Relaxed structures: R-3m NaYS2(10-14) on P-3m1 Mg3Sb2(0001)

4 cells of NaYS2(10-14) on 7 of Mg3Sb2(0001), with [1-210] along [1-100]; the film is strained by −0.2% and −0.3% in the plane and +0.3% along its normal. The learned potential PET-MAD placed the film on the substrate, for up to three pairs of terminations. DFT then relaxed up to 6 Å on each side of the interface, with the rest of the substrate held and the rest of the film rigid, and the same atoms of each slab alone.

The interface (84 Mg, 28 Na, 56 S, 56 Sb and 28 Y atoms), relaxed in r2SCAN+rVV10:
252
Lattice="0 7.8965 0 -15.9567 -3.9483 0 0 0 60.48" pbc="T T F"
Mg -13.679 -2.626 7.193
Mg -11.4 1.322 7.193
Mg -6.841 1.322 7.193
Mg -2.282 1.322 7.193
Mg -9.12 5.27 7.193
Mg -4.561 5.27 7.193
Mg -0.002 5.27 7.193
Sb -11.399 -1.31 7.905
Sb -6.84 -1.31 7.905
Sb -13.679 2.638 7.905
Sb -9.12 2.638 7.905
Sb -4.561 2.638 7.905
Sb -0.002 2.638 7.905
Sb -2.281 6.586 7.905
Mg -15.949 -3.945 9.641
Mg -13.669 0.003 9.641
Mg -9.11 0.003 9.641
Mg -4.551 0.003 9.641
Mg -11.39 3.952 9.641
Mg -6.831 3.952 9.641
Mg -2.272 3.952 9.641
Sb -13.676 -2.633 11.23
Sb -11.397 1.315 11.23
Sb -6.838 1.315 11.23
Sb -2.279 1.315 11.23
Sb -9.117 5.263 11.23
Sb -4.558 5.263 11.23
Sb 0.001 5.263 11.23
Mg -11.398 -1.316 12.236
Mg -6.839 -1.316 12.236
Mg -13.677 2.632 12.236
Mg -9.118 2.632 12.236
Mg -4.559 2.632 12.236
Mg 0 2.632 12.236
Mg -2.28 6.58 12.236
Mg -13.677 -2.632 14.153
Mg -11.398 1.316 14.153
Mg -6.839 1.316 14.153
Mg -2.28 1.316 14.153
Mg -9.118 5.264 14.153
Mg -4.559 5.264 14.153
Mg 0 5.264 14.153
Sb -11.398 -1.316 15.159
Sb -6.839 -1.316 15.159
Sb -13.677 2.632 15.159
Sb -9.118 2.632 15.159
Sb -4.559 2.632 15.159
Sb 0 2.632 15.159
Sb -2.28 6.58 15.159
Mg -13.677 0 16.796
Mg -9.118 0 16.796
Mg -4.559 0 16.796
Mg 0 0 16.796
Mg -11.398 3.948 16.796
Mg -6.839 3.948 16.796
Mg -2.28 3.948 16.796
Sb -13.677 -2.632 18.433
Sb -11.398 1.316 18.433
Sb -6.839 1.316 18.433
Sb -2.28 1.316 18.433
Sb -9.118 5.264 18.433
Sb -4.559 5.264 18.433
Sb 0 5.264 18.433
Mg -11.398 -1.316 19.439
Mg -6.839 -1.316 19.439
Mg -13.677 2.632 19.439
Mg -9.118 2.632 19.439
Mg -4.559 2.632 19.439
Mg 0 2.632 19.439
Mg -2.28 6.58 19.439
Mg -13.677 -2.632 21.356
Mg -11.398 1.316 21.356
Mg -6.839 1.316 21.356
Mg -2.28 1.316 21.356
Mg -9.118 5.264 21.356
Mg -4.559 5.264 21.356
Mg 0 5.264 21.356
Sb -11.398 -1.316 22.362
Sb -6.839 -1.316 22.362
Sb -13.677 2.632 22.362
Sb -9.118 2.632 22.362
Sb -4.559 2.632 22.362
Sb 0 2.632 22.362
Sb -2.28 6.58 22.362
Mg -13.677 0 23.999
Mg -9.118 0 23.999
Mg -4.559 0 23.999
Mg 0 0 23.999
Mg -11.398 3.948 23.999
Mg -6.839 3.948 23.999
Mg -2.28 3.948 23.999
Sb -13.677 -2.632 25.637
Sb -11.398 1.316 25.637
Sb -6.839 1.316 25.637
Sb -2.28 1.316 25.637
Sb -9.118 5.264 25.637
Sb -4.559 5.264 25.637
Sb 0 5.264 25.637
Mg -11.398 -1.316 26.642
Mg -6.839 -1.316 26.642
Mg -13.677 2.632 26.642
Mg -9.118 2.632 26.642
Mg -4.559 2.632 26.642
Mg 0 2.632 26.642
Mg -2.28 6.58 26.642
Mg -13.677 -2.632 28.56
Mg -11.398 1.316 28.56
Mg -6.839 1.316 28.56
Mg -2.28 1.316 28.56
Mg -9.118 5.264 28.56
Mg -4.559 5.264 28.56
Mg 0 5.264 28.56
Sb -13.632 2.63 29.524
Sb -9.128 2.633 29.534
Sb -4.555 2.632 29.522
Sb -0.05 2.624 29.528
Sb -11.411 -1.301 29.566
Sb -6.84 -1.347 29.641
Sb -2.266 6.578 29.609
Mg -13.821 -0.099 31.046
Mg -6.832 3.816 30.966
Mg -15.787 3.924 31.102
Mg -11.406 3.987 31.234
Mg -9.14 0.053 31.256
Mg -2.517 3.989 31.275
Mg -4.473 0.02 31.376
Sb -6.707 1.385 32.763
Sb -13.956 -2.56 32.864
Sb -15.451 1.425 32.858
Sb -11.013 1.474 33.023
Sb -2.426 1.489 32.971
Sb -9.515 5.413 32.987
Sb -4.349 5.521 33.208
Mg -1.72 6.793 33.586
Mg -11.892 -1.035 33.71
Mg -8.724 2.9 33.801
Mg -0.2 2.887 33.836
Mg -7.224 -1.104 33.874
Mg -13.24 2.864 33.881
Mg -4.672 2.862 33.864
S -0.859 7.004 36.064
Na -14.575 -2.829 36.245
S -8.498 -0.821 36.204
Y -10.484 1.119 36.207
Y -10.339 5.083 36.218
S -12.331 -0.893 36.273
Na -14.7 1.103 36.269
Y -2.579 1.119 36.253
S -12.432 3.123 36.314
S -8.598 3.058 36.29
S -0.743 3.118 36.265
Y -2.727 5.09 36.268
Na -6.576 1.138 36.373
S -4.551 3.048 36.396
S -4.536 -0.777 36.474
Na -6.528 5.029 36.49
S -10.61 1.122 38.97
S -2.612 1.138 39.029
S -10.583 5.07 38.969
S -2.647 5.063 38.99
Na -0.554 7.041 39.048
Y -12.473 -0.859 39.078
Na -8.482 -0.838 39.096
Y -4.51 -0.835 39.132
Y -12.487 3.096 39.083
Na -8.512 3.082 39.149
Na -0.537 3.098 39.098
S -14.378 -2.825 39.157
S -14.375 1.118 39.153
S -6.419 1.137 39.219
Y -4.512 3.079 39.153
S -6.409 5.06 39.222
Y -14.444 -2.827 41.926
S -12.553 -0.847 41.851
S -4.574 -0.847 41.851
Y -14.444 1.121 41.926
Na -10.457 1.122 41.925
Y -6.465 1.121 41.926
Na -2.478 1.122 41.925
S -12.553 3.101 41.851
S -4.574 3.101 41.851
Na -10.457 5.07 41.925
Y -6.465 5.069 41.926
Na -2.478 5.07 41.925
S -8.361 -0.857 42.001
S -8.361 3.092 42.001
S -0.382 3.092 42.001
S -0.382 7.04 42.001
S -14.51 -2.821 44.672
Na -12.414 -0.852 44.746
Y -8.423 -0.853 44.747
Na -4.436 -0.852 44.746
S -14.51 1.127 44.672
S -6.532 1.127 44.672
Na -12.414 3.096 44.746
Y -8.423 3.095 44.747
Na -4.436 3.096 44.746
Y -0.445 3.095 44.747
S -6.532 5.075 44.672
Y -0.445 7.043 44.747
S -10.318 1.117 44.822
S -2.34 1.117 44.822
S -10.318 5.066 44.822
S -2.34 5.066 44.822
S -8.49 -0.847 47.493
S -8.49 3.101 47.493
S -0.511 3.101 47.493
S -0.511 7.05 47.493
Na -14.372 -2.826 47.567
S -12.276 -0.857 47.643
S -4.297 -0.857 47.643
Na -14.372 1.122 47.567
Y -10.38 1.121 47.568
Na -6.394 1.122 47.567
Y -2.402 1.121 47.568
S -12.276 3.092 47.643
S -4.297 3.092 47.643
Y -10.38 5.069 47.568
Na -6.394 5.07 47.567
Y -2.402 5.069 47.568
S -10.435 1.12 50.311
S -2.457 1.12 50.311
S -10.435 5.068 50.311
S -2.457 5.068 50.311
S -14.231 -2.829 50.409
Y -12.31 -0.856 50.404
Na -8.36 -0.855 50.412
Y -4.332 -0.856 50.404
S -14.231 1.119 50.409
S -6.252 1.119 50.409
Y -12.31 3.093 50.404
Na -8.36 3.093 50.412
Y -4.332 3.093 50.404
Na -0.382 3.093 50.412
S -6.252 5.067 50.409
Na -0.382 7.042 50.412
Y -14.392 -2.83 53.051
S -12.463 -0.857 53.136
S -4.484 -0.857 53.136
Y -14.392 1.118 53.051
Y -6.413 1.118 53.051
S -12.463 3.091 53.136
S -4.484 3.091 53.136
Y -6.413 5.067 53.051
Na -10.277 1.117 53.213
Na -2.299 1.117 53.213
Na -10.277 5.065 53.213
Na -2.299 5.065 53.213
S -8.185 -0.857 53.337
S -8.185 3.092 53.337
S -0.207 3.092 53.337
S -0.207 7.04 53.337

The strained slab of R-3m NaYS2(10-14) alone (28 Na, 56 S and 28 Y atoms), relaxed in r2SCAN+rVV10:
112
Lattice="0 7.8965 0 -15.9567 -3.9483 0 0 0 30.24" pbc="T T F"
S -8.666 -0.852 6.531
S -8.665 3.093 6.533
S -0.685 3.096 6.534
S -0.686 7.046 6.529
Na -14.564 -2.824 6.65
Na -6.589 1.121 6.65
S -12.364 -0.855 6.73
S -4.385 -0.852 6.73
Na -14.565 1.124 6.652
S -12.365 3.094 6.73
S -4.384 3.097 6.73
Na -6.587 5.071 6.651
Y -10.438 1.119 6.82
Y -2.46 1.121 6.819
Y -10.439 5.067 6.82
Y -2.457 5.07 6.819
Y -12.522 -0.855 9.463
Na -8.496 -0.852 9.452
Y -4.543 -0.852 9.462
S -10.604 1.12 9.46
S -2.625 1.123 9.459
Y -12.523 3.094 9.463
Na -8.495 3.096 9.453
Y -4.543 3.097 9.463
Na -0.517 3.095 9.453
S -10.604 5.069 9.46
S -2.623 5.071 9.461
Na -0.525 7.039 9.455
S -14.398 -2.828 9.557
S -14.398 1.12 9.557
S -6.417 1.123 9.556
S -6.417 5.072 9.556
S -12.558 -0.849 12.225
S -4.579 -0.849 12.225
S -12.558 3.1 12.225
S -4.579 3.099 12.225
Y -14.449 -2.829 12.3
Y -14.449 1.119 12.3
Na -10.462 1.12 12.299
Y -6.47 1.119 12.3
Na -2.483 1.12 12.299
Na -10.462 5.069 12.299
Y -6.47 5.067 12.3
Na -2.483 5.068 12.299
S -8.366 -0.858 12.374
S -8.366 3.09 12.374
S -0.387 3.09 12.374
S -0.387 7.038 12.374
S -14.515 -2.823 15.046
S -14.515 1.125 15.046
S -6.537 1.125 15.046
S -6.537 5.074 15.046
Na -12.419 -0.854 15.12
Y -8.428 -0.855 15.121
Na -4.441 -0.854 15.12
Na -12.419 3.094 15.12
Y -8.428 3.093 15.121
Na -4.441 3.094 15.12
Y -0.45 3.093 15.121
Y -0.45 7.041 15.121
S -10.323 1.116 15.196
S -2.345 1.116 15.196
S -10.323 5.064 15.196
S -2.345 5.064 15.196
Na -14.377 -2.828 17.941
S -8.495 -0.849 17.867
Na -14.377 1.12 17.941
Y -10.385 1.119 17.942
Na -6.399 1.12 17.941
Y -2.407 1.119 17.942
S -8.495 3.099 17.867
S -0.516 3.099 17.867
Y -10.385 5.067 17.942
Na -6.399 5.069 17.941
Y -2.407 5.067 17.942
S -0.516 7.048 17.867
S -12.281 -0.858 18.017
S -4.302 -0.858 18.017
S -12.281 3.09 18.017
S -4.302 3.09 18.017
S -10.44 1.118 20.685
S -2.462 1.118 20.685
S -10.44 5.066 20.685
S -2.462 5.066 20.685
S -14.236 -2.831 20.783
Y -12.315 -0.857 20.778
Na -8.365 -0.857 20.786
Y -4.337 -0.857 20.778
S -14.236 1.117 20.783
S -6.257 1.117 20.783
Y -12.315 3.091 20.778
Na -8.365 3.092 20.786
Y -4.337 3.091 20.778
Na -0.387 3.092 20.786
S -6.257 5.066 20.783
Na -0.387 7.04 20.786
Y -14.397 -2.832 23.425
Y -14.397 1.117 23.425
Y -6.418 1.117 23.425
Y -6.418 5.065 23.425
S -12.468 -0.859 23.509
S -4.489 -0.859 23.509
S -12.468 3.09 23.509
S -4.489 3.09 23.509
Na -10.282 1.115 23.587
Na -2.304 1.115 23.587
Na -10.282 5.064 23.587
Na -2.304 5.064 23.587
S -8.19 -0.858 23.711
S -8.19 3.09 23.711
S -0.212 3.09 23.711
S -0.212 7.038 23.711
